Relaxed structures from a DFT study of Si at the Σ7 (0001) twist grain boundary in hcp Ru

They can include metastable forms and reference structures, such as a clean host or a free molecule. Learned potentials proposed many of the starting structures, and made any amorphous part.

A periodic cell (Ru251Si), relaxed in r2SCAN with the first 42 atoms held:
252
Lattice="12.3917 0 0 -6.1959 10.7316 0 0 0 25.8435" pbc="T T T"
Ru 8.261 0 1.094
Ru 2.065 3.577 1.094
Ru -4.131 7.154 1.094
Ru 5.596 0.525 1.155
Ru 2.943 1.006 1.155
Ru 0.365 1.547 1.186
Ru 10.049 2.046 1.155
Ru 7.354 2.487 1.186
Ru 4.674 3.119 1.186
Ru -0.6 4.102 1.155
Ru 9.139 4.584 1.155
Ru 6.561 5.124 1.186
Ru 3.853 5.623 1.155
Ru 1.158 6.065 1.186
Ru -1.523 6.697 1.186
Ru 5.596 7.679 1.155
Ru 2.943 8.161 1.155
Ru 0.365 8.702 1.186
Ru -2.343 9.2 1.155
Ru -5.039 9.642 1.186
Ru 4.674 10.274 1.186
Ru 4.131 0 24.749
Ru 6.796 0.525 24.688
Ru 9.449 1.006 24.688
Ru -0.365 1.547 24.658
Ru 2.343 2.046 24.688
Ru 5.038 2.487 24.658
Ru 7.718 3.119 24.658
Ru -2.065 3.577 24.749
Ru 0.6 4.102 24.688
Ru 3.253 4.584 24.688
Ru 5.831 5.124 24.658
Ru 8.539 5.623 24.688
Ru -1.158 6.065 24.658
Ru 1.522 6.697 24.658
Ru 4.131 7.154 24.749
Ru 6.796 7.679 24.688
Ru -2.943 8.161 24.688
Ru -0.365 8.702 24.658
Ru 2.343 9.2 24.688
Ru 5.038 9.642 24.658
Ru -4.674 10.274 24.658
Ru 4.13 0 3.301
Ru 1.486 0.495 3.256
Ru 11.22 1.04 3.255
Ru 8.564 1.527 3.258
Ru 5.881 2.044 3.256
Ru 3.236 2.553 3.257
Ru 0.591 3.076 3.254
Ru 10.325 3.578 3.3
Ru 7.683 4.072 3.257
Ru 5.025 4.616 3.256
Ru 2.369 5.105 3.255
Ru -0.315 5.621 3.266
Ru -2.96 6.128 3.255
Ru 6.787 6.653 3.257
Ru 4.131 7.154 3.299
Ru 1.485 7.65 3.254
Ru -1.171 8.195 3.253
Ru -3.828 8.682 3.258
Ru 5.882 9.198 3.256
Ru 3.236 9.706 3.257
Ru 0.591 10.229 3.258
Ru 8.262 -0.001 5.367
Ru 5.606 0.509 5.384
Ru 2.955 1.022 5.383
Ru 0.305 1.531 5.391
Ru 10.03 2.044 5.381
Ru 7.374 2.55 5.394
Ru 4.719 3.072 5.395
Ru 2.066 3.578 5.373
Ru -0.59 4.085 5.381
Ru 9.15 4.599 5.392
Ru 6.5 5.111 5.395
Ru 3.839 5.622 5.38
Ru 1.177 6.126 5.393
Ru -1.478 6.65 5.394
Ru -4.131 7.154 5.365
Ru 5.607 7.664 5.381
Ru 2.954 8.178 5.382
Ru 0.301 8.687 5.401
Ru -2.361 9.201 5.382
Ru -5.017 9.703 5.393
Ru 4.718 10.225 5.391
Ru 1.479 0.505 7.532
Ru 11.215 1.026 7.529
Ru 8.557 1.53 7.542
Ru 5.895 2.044 7.532
Ru 3.242 2.558 7.546
Ru 0.596 3.064 7.528
Ru 10.32 3.576 7.549
Ru 7.678 4.084 7.54
Ru 5.02 4.607 7.534
Ru 2.367 5.106 7.532
Ru -0.305 5.622 7.546
Ru -2.955 6.131 7.535
Ru 6.787 6.645 7.545
Ru 1.477 7.663 7.521
Ru -1.177 8.184 7.527
Ru -3.834 8.684 7.547
Ru 5.895 9.2 7.534
Ru 3.244 9.709 7.544
Ru 0.59 10.219 7.547
Ru 4.131 7.157 7.56
Ru -2.065 10.729 7.563
Ru 2.062 3.58 9.627
Ru -0.581 4.075 9.646
Ru 1.171 6.111 9.644
Ru -4.125 7.152 9.627
Ru 2.065 10.73 9.625
Ru 5.607 0.503 9.666
Ru 2.963 1.028 9.665
Ru 0.316 1.542 9.667
Ru 10.028 2.052 9.661
Ru 7.37 2.538 9.669
Ru 4.713 3.084 9.667
Ru 9.162 4.608 9.679
Ru 6.508 5.109 9.675
Ru 3.826 5.63 9.66
Ru -1.476 6.659 9.676
Ru 5.606 7.657 9.667
Ru 2.954 8.175 9.667
Ru 0.315 8.682 9.677
Ru -2.369 9.2 9.674
Ru -5.023 9.694 9.673
Ru 4.707 10.235 9.67
Ru 1.512 0.489 11.728
Ru 11.24 1.09 11.731
Ru 5.833 2.034 11.736
Ru 7.723 4.029 11.747
Ru 5.006 4.671 11.735
Si -0.422 5.575 11.67
Ru 5.83 9.185 11.74
Ru 8.562 1.545 11.765
Ru 3.261 2.582 11.765
Ru 0.622 3.04 11.8
Ru 10.292 3.548 11.839
Ru 2.338 5.099 11.786
Ru -2.953 6.141 11.797
Ru 6.803 6.632 11.77
Ru 4.138 7.166 11.831
Ru 1.499 7.595 11.757
Ru -1.158 8.282 11.769
Ru -3.859 8.689 11.773
Ru 3.24 9.696 11.765
Ru 0.6 10.212 11.768
Ru -2.048 10.714 11.829
Ru 0.373 5.604 13.944
Ru 2.093 3.564 14.02
Ru -4.13 7.157 14.024
Ru 2.064 10.73 14.013
Ru 10.869 0.46 14.105
Ru 1.159 1.079 14.119
Ru 3.848 1.529 14.075
Ru 6.558 2.031 14.11
Ru 9.136 2.578 14.085
Ru -0.619 3.037 14.071
Ru 4.679 4.036 14.113
Ru 7.349 4.669 14.108
Ru -2.342 5.111 14.097
Ru 2.956 6.148 14.075
Ru 5.596 6.628 14.08
Ru -1.538 7.604 14.104
Ru 1.161 8.262 14.112
Ru 3.857 8.686 14.078
Ru 6.561 9.186 14.113
Ru -3.26 9.73 14.081
Ru -0.6 10.207 14.079
Ru 1.471 6.654 16.143
Ru 4.13 0 16.221
Ru 6.788 0.503 16.18
Ru 9.432 1.024 16.181
Ru -0.316 1.539 16.172
Ru 2.369 2.051 16.178
Ru 5.025 2.536 16.177
Ru 7.679 3.083 16.18
Ru -2.062 3.577 16.226
Ru 0.587 4.088 16.152
Ru 3.234 4.605 16.175
Ru 5.883 5.112 16.181
Ru 8.566 5.627 16.177
Ru -1.159 6.111 16.162
Ru 4.13 7.155 16.22
Ru 6.784 7.656 16.182
Ru -2.958 8.182 16.176
Ru -0.315 8.687 16.177
Ru 2.37 9.206 16.175
Ru 5.026 9.696 16.18
Ru -4.71 10.236 16.184
Ru 10.913 0.507 18.314
Ru 1.176 1.028 18.315
Ru 3.833 1.531 18.303
Ru 6.496 2.044 18.315
Ru 9.147 2.555 18.303
Ru -0.587 3.071 18.302
Ru 2.059 3.579 18.279
Ru 4.715 4.083 18.312
Ru 7.372 4.605 18.315
Ru -2.359 5.112 18.302
Ru 0.302 5.62 18.301
Ru 2.945 6.134 18.296
Ru 5.602 6.645 18.304
Ru -4.132 7.155 18.285
Ru -1.479 7.654 18.311
Ru 1.178 8.177 18.308
Ru 3.834 8.687 18.302
Ru 6.495 9.198 18.316
Ru -3.243 9.708 18.304
Ru -0.592 10.222 18.302
Ru 2.064 10.73 18.285
Ru -1.175 6.127 20.449
Ru 1.478 6.649 20.447
Ru -0.301 8.688 20.445
Ru 4.13 0 20.479
Ru 6.787 0.51 20.462
Ru 9.438 1.023 20.462
Ru -0.303 1.534 20.45
Ru 2.361 2.048 20.46
Ru 5.018 2.55 20.451
Ru 7.674 3.072 20.452
Ru -2.066 3.577 20.474
Ru 0.591 4.088 20.462
Ru 3.242 4.601 20.457
Ru 5.894 5.111 20.451
Ru 8.558 5.623 20.462
Ru 4.128 7.154 20.478
Ru 6.787 7.664 20.462
Ru -2.953 8.176 20.462
Ru 2.36 9.199 20.46
Ru 5.018 9.704 20.453
Ru -4.717 10.227 20.452
Ru 8.26 -0.001 22.545
Ru 2.064 3.577 22.544
Ru 8.26 7.154 22.545
Ru 10.906 0.495 22.588
Ru 1.17 1.039 22.588
Ru 3.826 1.526 22.587
Ru 6.509 2.043 22.589
Ru 9.155 2.551 22.586
Ru -0.592 3.076 22.587
Ru 4.708 4.072 22.588
Ru 7.366 4.616 22.589
Ru -2.369 5.104 22.588
Ru 0.314 5.62 22.586
Ru 2.958 6.128 22.587
Ru 5.603 6.653 22.587
Ru -1.486 7.649 22.588
Ru 1.17 8.193 22.589
Ru 3.826 8.681 22.586
Ru 6.509 9.197 22.589
Ru -3.237 9.705 22.587
Ru -0.592 10.229 22.586

A periodic cell (Ru251Si), relaxed in r2SCAN with the first 42 atoms held:
252
Lattice="12.3917 0 0 -6.1959 10.7316 0 0 0 25.8435" pbc="T T T"
Ru 8.261 0 1.094
Ru 2.065 3.577 1.094
Ru -4.131 7.154 1.094
Ru 5.596 0.525 1.155
Ru 2.943 1.006 1.155
Ru 0.365 1.547 1.186
Ru 10.049 2.046 1.155
Ru 7.354 2.487 1.186
Ru 4.674 3.119 1.186
Ru -0.6 4.102 1.155
Ru 9.139 4.584 1.155
Ru 6.561 5.124 1.186
Ru 3.853 5.623 1.155
Ru 1.158 6.065 1.186
Ru -1.523 6.697 1.186
Ru 5.596 7.679 1.155
Ru 2.943 8.161 1.155
Ru 0.365 8.702 1.186
Ru -2.343 9.2 1.155
Ru -5.039 9.642 1.186
Ru 4.674 10.274 1.186
Ru 4.131 0 24.749
Ru 6.796 0.525 24.688
Ru 9.449 1.006 24.688
Ru -0.365 1.547 24.658
Ru 2.343 2.046 24.688
Ru 5.038 2.487 24.658
Ru 7.718 3.119 24.658
Ru -2.065 3.577 24.749
Ru 0.6 4.102 24.688
Ru 3.253 4.584 24.688
Ru 5.831 5.124 24.658
Ru 8.539 5.623 24.688
Ru -1.158 6.065 24.658
Ru 1.522 6.697 24.658
Ru 4.131 7.154 24.749
Ru 6.796 7.679 24.688
Ru -2.943 8.161 24.688
Ru -0.365 8.702 24.658
Ru 2.343 9.2 24.688
Ru 5.038 9.642 24.658
Ru -4.674 10.274 24.658
Ru 4.124 0.003 3.301
Ru 1.482 0.495 3.254
Ru 11.216 1.041 3.254
Ru 8.561 1.529 3.259
Ru 5.877 2.045 3.256
Ru 3.232 2.552 3.255
Ru 0.587 3.077 3.266
Ru 10.322 3.578 3.298
Ru 7.677 4.073 3.256
Ru 5.02 4.618 3.256
Ru 2.363 5.106 3.255
Ru -0.319 5.623 3.254
Ru -2.965 6.131 3.256
Ru 6.782 6.654 3.256
Ru 4.125 7.155 3.3
Ru 1.481 7.649 3.257
Ru -1.175 8.196 3.256
Ru -3.833 8.683 3.258
Ru 5.876 9.199 3.255
Ru 3.232 9.708 3.258
Ru 0.587 10.232 3.258
Ru 8.254 0.002 5.368
Ru 5.598 0.511 5.384
Ru 2.945 1.024 5.392
Ru 0.296 1.536 5.389
Ru 10.024 2.049 5.391
Ru 7.366 2.552 5.394
Ru 4.711 3.073 5.392
Ru 2.058 3.581 5.367
Ru -0.598 4.09 5.381
Ru 9.14 4.602 5.38
Ru 6.489 5.113 5.392
Ru 3.826 5.627 5.381
Ru 1.168 6.128 5.401
Ru -1.485 6.653 5.39
Ru 8.253 7.157 5.364
Ru 5.597 7.665 5.381
Ru 2.945 8.18 5.383
Ru 0.295 8.69 5.396
Ru -2.37 9.203 5.382
Ru -5.026 9.705 5.393
Ru 4.708 10.228 5.392
Ru 1.466 0.509 7.528
Ru 11.202 1.031 7.523
Ru 8.547 1.537 7.546
Ru 5.88 2.048 7.532
Ru 3.232 2.558 7.535
Ru 7.658 4.087 7.529
Ru 5.003 4.609 7.533
Ru 2.348 5.114 7.538
Ru -0.316 5.625 7.53
Ru -2.965 6.138 7.541
Ru 6.773 6.649 7.541
Ru 1.466 7.661 7.537
Ru -1.19 8.186 7.53
Ru -3.847 8.691 7.542
Ru 5.88 9.204 7.533
Ru 3.232 9.714 7.545
Ru 0.579 10.226 7.543
Ru 4.117 0.004 7.563
Ru 0.575 3.07 7.553
Ru 10.31 3.58 7.552
Ru 4.116 7.159 7.56
Ru 8.249 0.005 9.625
Ru 2.039 3.575 9.625
Ru 8.245 7.161 9.621
Ru 5.593 0.505 9.668
Ru 2.943 1.028 9.672
Ru 0.309 1.55 9.659
Ru 10.013 2.053 9.671
Ru 7.35 2.542 9.668
Ru 4.69 3.085 9.672
Ru -0.605 4.077 9.661
Ru 9.136 4.612 9.656
Ru 6.491 5.114 9.668
Ru 3.807 5.63 9.665
Ru 1.15 6.115 9.671
Ru -1.501 6.665 9.667
Ru 5.588 7.662 9.667
Ru 2.949 8.188 9.672
Ru 0.302 8.692 9.668
Ru -2.38 9.206 9.666
Ru -5.043 9.697 9.665
Ru 4.704 10.252 9.672
Ru 5.799 2.03 11.743
Ru 7.717 4.043 11.731
Ru 5.014 4.676 11.739
Ru 1.502 7.619 11.736
Ru -1.164 8.226 11.735
Ru 5.816 9.192 11.74
Ru 4.126 0.003 11.831
Ru 1.529 0.437 11.757
Ru 11.252 1.145 11.768
Ru 8.514 1.533 11.771
Ru 3.24 2.555 11.783
Si 0.652 3.088 11.788
Ru 10.257 3.597 11.82
Ru 2.32 5.118 11.781
Ru -0.395 5.608 11.754
Ru -2.965 6.151 11.759
Ru 6.78 6.635 11.763
Ru 4.105 7.14 11.826
Ru -3.882 8.697 11.766
Ru 3.258 9.756 11.766
Ru 0.589 10.208 11.768
Ru -0.56 3.049 13.97
Ru 2.087 3.59 14.03
Ru -4.116 7.15 14.014
Ru 2.081 10.729 14.017
Ru 10.882 0.45 14.115
Ru 1.18 1.06 14.111
Ru 3.876 1.524 14.085
Ru 6.582 2.023 14.108
Ru 9.154 2.564 14.07
Ru 4.698 4.027 14.101
Ru 7.37 4.663 14.106
Ru -2.33 5.111 14.07
Ru 0.394 5.617 14.11
Ru 2.961 6.138 14.088
Ru 5.607 6.625 14.078
Ru -1.501 7.609 14.113
Ru 1.173 8.238 14.112
Ru 3.868 8.687 14.075
Ru 6.575 9.177 14.107
Ru -3.235 9.717 14.075
Ru -0.588 10.2 14.083
Ru 6.801 0.497 16.179
Ru 9.448 1.022 16.177
Ru -0.3 1.536 16.164
Ru 2.384 2.041 16.182
Ru 5.044 2.534 16.18
Ru 7.699 3.079 16.173
Ru -2.036 3.569 16.201
Ru 0.601 4.07 16.161
Ru 3.251 4.592 16.17
Ru 5.896 5.107 16.176
Ru 8.58 5.623 16.173
Ru -1.155 6.109 16.18
Ru 1.503 6.658 16.181
Ru 4.148 7.152 16.221
Ru 6.803 7.648 16.178
Ru -2.945 8.174 16.178
Ru -0.299 8.684 16.18
Ru 2.386 9.201 16.18
Ru 5.038 9.685 16.18
Ru -4.696 10.235 16.171
Ru -2.048 10.725 16.224
Ru 10.928 0.503 18.312
Ru 1.185 1.024 18.31
Ru 3.845 1.528 18.303
Ru 6.51 2.04 18.314
Ru 9.162 2.554 18.299
Ru -0.579 3.064 18.296
Ru 2.072 3.574 18.284
Ru 4.728 4.079 18.314
Ru 7.384 4.6 18.311
Ru -2.35 5.1 18.295
Ru 0.315 5.613 18.308
Ru 2.966 6.126 18.3
Ru 5.616 6.641 18.303
Ru -4.119 7.149 18.285
Ru -1.468 7.655 18.314
Ru 1.189 8.179 18.316
Ru 3.845 8.681 18.305
Ru 6.51 9.193 18.313
Ru -3.232 9.704 18.302
Ru -0.58 10.218 18.305
Ru 2.077 10.729 18.285
Ru 7.684 3.069 20.449
Ru -1.17 6.123 20.447
Ru 6.795 0.507 20.462
Ru 9.447 1.021 20.458
Ru -0.294 1.531 20.45
Ru 2.369 2.043 20.459
Ru 5.027 2.547 20.452
Ru -2.057 3.575 20.477
Ru 0.598 4.084 20.459
Ru 3.25 4.597 20.462
Ru 5.902 5.108 20.451
Ru 8.567 5.62 20.46
Ru 1.487 6.646 20.453
Ru 4.138 7.151 20.479
Ru 6.795 7.661 20.461
Ru -2.946 8.175 20.462
Ru -0.294 8.685 20.451
Ru 2.369 9.198 20.463
Ru 5.027 9.702 20.452
Ru -4.709 10.224 20.45
Ru -2.058 10.729 20.48
Ru 8.265 -0.001 22.545
Ru 2.068 3.575 22.546
Ru -4.127 7.152 22.545
Ru 10.909 0.493 22.588
Ru 1.174 1.037 22.589
Ru 3.83 1.525 22.585
Ru 6.514 2.042 22.588
Ru 9.159 2.55 22.587
Ru -0.588 3.074 22.586
Ru 4.713 4.07 22.588
Ru 7.37 4.614 22.588
Ru -2.365 5.101 22.587
Ru 0.317 5.618 22.588
Ru 2.962 6.126 22.587
Ru 5.608 6.651 22.587
Ru -1.482 7.646 22.588
Ru 1.174 8.192 22.589
Ru 3.831 8.679 22.587
Ru 6.513 9.196 22.588
Ru -3.234 9.704 22.587
Ru -0.588 10.229 22.588

A periodic cell (Ru251Si), relaxed in r2SCAN with the first 42 atoms held:
252
Lattice="12.3917 0 0 -6.1959 10.7316 0 0 0 25.8435" pbc="T T T"
Ru 8.261 0 1.094
Ru 2.065 3.577 1.094
Ru -4.131 7.154 1.094
Ru 5.596 0.525 1.155
Ru 2.943 1.006 1.155
Ru 0.365 1.547 1.186
Ru 10.049 2.046 1.155
Ru 7.354 2.487 1.186
Ru 4.674 3.119 1.186
Ru -0.6 4.102 1.155
Ru 9.139 4.584 1.155
Ru 6.561 5.124 1.186
Ru 3.853 5.623 1.155
Ru 1.158 6.065 1.186
Ru -1.523 6.697 1.186
Ru 5.596 7.679 1.155
Ru 2.943 8.161 1.155
Ru 0.365 8.702 1.186
Ru -2.343 9.2 1.155
Ru -5.039 9.642 1.186
Ru 4.674 10.274 1.186
Ru 4.131 0 24.749
Ru 6.796 0.525 24.688
Ru 9.449 1.006 24.688
Ru -0.365 1.547 24.658
Ru 2.343 2.046 24.688
Ru 5.038 2.487 24.658
Ru 7.718 3.119 24.658
Ru -2.065 3.577 24.749
Ru 0.6 4.102 24.688
Ru 3.253 4.584 24.688
Ru 5.831 5.124 24.658
Ru 8.539 5.623 24.688
Ru -1.158 6.065 24.658
Ru 1.522 6.697 24.658
Ru 4.131 7.154 24.749
Ru 6.796 7.679 24.688
Ru -2.943 8.161 24.688
Ru -0.365 8.702 24.658
Ru 2.343 9.2 24.688
Ru 5.038 9.642 24.658
Ru -4.674 10.274 24.658
Ru 4.13 -0.001 3.296
Ru 1.484 0.495 3.263
Ru 11.219 1.04 3.253
Ru 8.563 1.528 3.257
Ru 5.881 2.044 3.253
Ru 3.234 2.554 3.257
Ru 0.594 3.077 3.257
Ru -2.067 3.578 3.296
Ru 7.682 4.072 3.255
Ru 5.025 4.616 3.264
Ru 2.366 5.102 3.258
Ru -0.315 5.622 3.264
Ru -2.96 6.13 3.257
Ru 6.787 6.653 3.257
Ru 4.131 7.156 3.296
Ru 1.485 7.65 3.253
Ru -1.172 8.195 3.255
Ru -3.83 8.682 3.257
Ru 5.88 9.198 3.255
Ru 3.236 9.707 3.256
Ru 0.591 10.23 3.256
Ru 8.261 0 5.366
Ru 5.605 0.508 5.382
Ru 2.952 1.021 5.376
Ru 0.3 1.531 5.385
Ru 10.029 2.047 5.382
Ru 7.373 2.549 5.392
Ru 4.72 3.072 5.385
Ru 2.065 3.577 5.395
Ru -0.592 4.088 5.376
Ru 9.15 4.599 5.38
Ru 6.497 5.11 5.394
Ru 3.836 5.624 5.375
Ru 1.176 6.129 5.385
Ru -1.478 6.649 5.394
Ru -4.131 7.155 5.365
Ru 5.604 7.663 5.38
Ru 2.953 8.178 5.382
Ru 0.302 8.688 5.392
Ru -2.362 9.202 5.381
Ru -5.019 9.704 5.394
Ru 4.717 10.227 5.392
Ru 1.474 0.503 7.533
Ru 11.213 1.032 7.53
Ru 8.556 1.535 7.543
Ru 5.89 2.043 7.53
Ru 3.238 2.561 7.525
Ru 0.596 3.07 7.524
Ru 7.676 4.083 7.531
Ru 5.022 4.605 7.534
Ru 2.358 5.103 7.524
Ru -0.304 5.626 7.533
Ru -2.956 6.133 7.541
Ru 6.787 6.647 7.541
Ru 1.481 7.659 7.53
Ru -1.18 8.185 7.53
Ru -3.836 8.685 7.541
Ru 5.892 9.197 7.53
Ru 3.245 9.709 7.543
Ru 0.587 10.221 7.543
Ru 4.127 0.003 7.558
Ru -2.064 3.578 7.559
Ru 4.128 7.152 7.558
Ru 8.26 0.001 9.621
Si 2.064 3.578 9.611
Ru -4.131 7.154 9.624
Ru 5.603 0.501 9.666
Ru 2.942 1.024 9.67
Ru 0.324 1.53 9.67
Ru 10.022 2.052 9.665
Ru 7.349 2.54 9.668
Ru 4.708 3.094 9.67
Ru -0.586 4.095 9.671
Ru 9.173 4.602 9.666
Ru 6.515 5.111 9.666
Ru 3.837 5.614 9.67
Ru 1.161 6.108 9.67
Ru -1.49 6.665 9.666
Ru 5.593 7.641 9.666
Ru 2.961 8.181 9.666
Ru 0.321 8.673 9.668
Ru -2.377 9.221 9.665
Ru -5.029 9.687 9.666
Ru 4.719 10.251 9.668
Ru 1.521 0.441 11.748
Ru 11.233 1.095 11.736
Ru 5.825 2.03 11.736
Ru 7.722 4.035 11.733
Ru 5.051 4.675 11.749
Ru -0.381 5.618 11.749
Ru 1.524 7.61 11.734
Ru -1.161 8.249 11.733
Ru 5.826 9.182 11.734
Ru 8.531 1.532 11.764
Ru 3.228 2.58 11.774
Ru 0.619 3.069 11.773
Ru 10.323 3.581 11.827
Ru 2.347 5.085 11.774
Ru -2.944 6.153 11.768
Ru 6.798 6.628 11.768
Ru 4.133 7.155 11.827
Ru -3.858 8.684 11.769
Ru 3.255 9.732 11.763
Ru 0.602 10.202 11.763
Ru -2.068 10.729 11.826
Ru 8.262 -0.001 14.015
Ru 2.066 3.576 14.001
Ru -4.131 7.153 14.016
Ru 10.869 0.454 14.107
Ru 1.161 1.087 14.11
Ru 3.858 1.539 14.055
Ru 6.564 2.028 14.107
Ru 9.137 2.569 14.077
Ru -0.594 3.042 14.055
Ru 4.674 4.037 14.11
Ru 7.352 4.664 14.106
Ru -2.347 5.107 14.08
Ru 0.363 5.603 14.11
Ru 2.934 6.146 14.055
Ru 5.598 6.631 14.08
Ru -1.52 7.61 14.105
Ru 1.156 8.245 14.107
Ru 3.855 8.687 14.077
Ru 6.562 9.184 14.105
Ru -3.25 9.72 14.079
Ru -0.598 10.202 14.076
Ru 4.133 0 16.214
Ru 6.788 0.5 16.176
Ru 9.434 1.026 16.176
Ru -0.314 1.534 16.173
Ru 2.373 2.053 16.177
Ru 5.025 2.537 16.173
Ru 7.682 3.082 16.175
Ru -2.065 3.575 16.215
Ru 0.593 4.072 16.177
Ru 3.233 4.604 16.177
Ru 5.881 5.112 16.175
Ru 8.564 5.627 16.178
Ru -1.171 6.113 16.175
Ru 1.487 6.658 16.173
Ru 4.131 7.155 16.214
Ru 6.789 7.656 16.178
Ru -2.957 8.178 16.178
Ru -0.314 8.687 16.175
Ru 2.37 9.204 16.175
Ru 5.026 9.692 16.175
Ru -4.707 10.236 16.174
Ru 8.261 -0.001 18.284
Ru 10.913 0.505 18.312
Ru 1.178 1.026 18.312
Ru 3.835 1.529 18.3
Ru 6.497 2.043 18.311
Ru 9.15 2.554 18.301
Ru -0.592 3.067 18.3
Ru 2.066 3.576 18.285
Ru 4.717 4.082 18.313
Ru 7.373 4.604 18.312
Ru -2.362 5.106 18.302
Ru 0.301 5.619 18.313
Ru 2.953 6.132 18.299
Ru 5.604 6.645 18.302
Ru -4.13 7.153 18.287
Ru -1.479 7.658 18.313
Ru 1.177 8.18 18.311
Ru 3.834 8.684 18.302
Ru 6.498 9.197 18.313
Ru -3.242 9.708 18.301
Ru -0.592 10.222 18.302
Ru -0.301 1.532 20.45
Ru 4.131 0 20.479
Ru 6.787 0.509 20.461
Ru 9.439 1.022 20.461
Ru 2.363 2.045 20.461
Ru 5.019 2.549 20.45
Ru 7.675 3.071 20.451
Ru -2.065 3.576 20.479
Ru 0.591 4.085 20.461
Ru 3.243 4.6 20.462
Ru 5.895 5.11 20.45
Ru 8.558 5.623 20.462
Ru -1.176 6.126 20.451
Ru 1.479 6.648 20.45
Ru 4.13 7.154 20.479
Ru 6.787 7.663 20.462
Ru -2.952 8.177 20.463
Ru -0.301 8.687 20.451
Ru 2.362 9.2 20.461
Ru 5.019 9.704 20.451
Ru -4.716 10.226 20.45
Ru 8.261 -0.001 22.545
Ru 2.065 3.576 22.545
Ru -4.131 7.153 22.545
Ru 10.906 0.494 22.588
Ru 1.171 1.039 22.589
Ru 3.826 1.526 22.587
Ru 6.51 2.042 22.588
Ru 9.154 2.55 22.587
Ru -0.592 3.076 22.587
Ru 4.709 4.071 22.588
Ru 7.366 4.615 22.589
Ru -2.369 5.103 22.587
Ru 0.314 5.619 22.589
Ru 2.959 6.127 22.587
Ru 5.604 6.652 22.587
Ru -1.486 7.648 22.588
Ru 1.171 8.193 22.588
Ru 3.827 8.681 22.587
Ru 6.51 9.197 22.588
Ru -3.237 9.705 22.588
Ru -0.592 10.229 22.587
